Relaxed crystal structures

CaAlO(AsO4) (C2/c), relaxed in r2SCAN+rVV10:
{"group": "C2/c", "cell": {"a": 6.572, "b": 8.707, "c": 6.753, "beta": 112.06}, "sites": [["Al", "4a", 0, 0, 0], ["Ca", "4e", 0, 0.3208, 0.25], ["As", "4e", 0, 0.6804, 0.25], ["O", "4e", 0, 0.0646, 0.25], ["O", "8f", 0.184, 0.5644, 0.4296], ["O", "8f", 0.1081, 0.7915, 0.1088]]}

SrAlO(AsO4) (C2/c), relaxed in r2SCAN+rVV10:
{"group": "C2/c", "cell": {"a": 6.74, "b": 8.955, "c": 6.791, "beta": 111.46}, "sites": [["Al", "4a", 0, 0, 0], ["Sr", "4e", 0, 0.3295, 0.25], ["As", "4e", 0, 0.6901, 0.25], ["O", "4e", 0, 0.0584, 0.25], ["O", "8f", 0.1825, 0.5787, 0.4273], ["O", "8f", 0.1038, 0.7984, 0.1074]]}

Be3As2 (I-42d), relaxed in r2SCAN+rVV10:
{"group": "I-42d", "cell": {"a": 5.298, "c": 10.446}, "sites": [["Be", "4a", 0, 0, 0], ["Be", "8c", 0, 0, 0.2479], ["As", "8d", 0.2511, 0.25, 0.125]]}

SiBAsO6 (P1), relaxed in r2SCAN+rVV10:
{"group": "P1", "cell": {"a": 4.58, "b": 4.775, "c": 5.184, "alpha": 89.83, "beta": 89.61, "gamma": 121.19}, "sites": [["Si", "1a", 0.45, 0, 0.655], ["B", "1a", -0.0032, 0.4743, 0.3572], ["As", "1a", 0.5524, 0.5502, 0.0295], ["O", "1a", 0.3693, 0.2596, 0.7998], ["O", "1a", 0.7106, 0.1594, 0.4182], ["O", "1a", 0.9336, 0.6174, 0.1185], ["O", "1a", 0.292, 0.4335, 0.2853], ["O", "1a", 0.0917, 0.6971, 0.5685], ["O", "1a", 0.6299, 0.8987, 0.8843]]}

B24As3P (R3m), relaxed in r2SCAN+rVV10:
{"group": "R3m", "cell": {"a": 6.089, "c": 23.727}, "sites": [["B", "9b", 0.8963, 0.1037, 0.9407], ["B", "9b", 0.1033, 0.8967, 0.059], ["B", "9b", 0.849, 0.151, 0.0141], ["B", "9b", 0.1507, 0.8493, 0.986], ["B", "9b", 0.8963, 0.1037, 0.4404], ["B", "9b", 0.1036, 0.8964, 0.5586], ["B", "9b", 0.8493, 0.1507, 0.5133], ["B", "9b", 0.1542, 0.8458, 0.4853], ["As", "3a", 0, 0, 0.1996], ["As", "3a", 0, 0, 0.2999], ["As", "3a", 0, 0, 0.7019], ["P", "3a", 0, 0, 0.7997]]}

B6As (Cmcm), relaxed in r2SCAN+rVV10:
{"group": "Cmcm", "cell": {"a": 6.138, "b": 8.687, "c": 9.69}, "sites": [["B", "8f", 0, 0.9687, 0.4117], ["B", "8f", 0, 0.7629, 0.3908], ["B", "16h", 0.2245, 0.871, 0.3392], ["B", "8g", 0.1507, 0.0441, 0.25], ["B", "8g", 0.1596, 0.6963, 0.25], ["As", "8f", 0, 0.376, 0.447]]}

B6As (Cmce), relaxed in r2SCAN+rVV10:
{"group": "Cmce", "cell": {"a": 6.089, "b": 10.89, "c": 8.177}, "sites": [["B", "16g", 0.1554, 0.9564, 0.1709], ["B", "16g", 0.2304, 0.0776, 0.0325], ["B", "8f", 0, 0.0969, 0.156], ["B", "8f", 0, 0.1508, 0.9459], ["As", "8f", 0, 0.1678, 0.3893]]}

B6P (Cmce), relaxed in r2SCAN+rVV10:
{"group": "Cmce", "cell": {"a": 5.983, "b": 10.535, "c": 8.099}, "sites": [["B", "16g", 0.1559, 0.953, 0.1702], ["B", "16g", 0.235, 0.0801, 0.0347], ["B", "8f", 0, 0.0999, 0.1603], ["B", "8f", 0, 0.1577, 0.9479], ["P", "8f", 0, 0.1648, 0.3884]]}
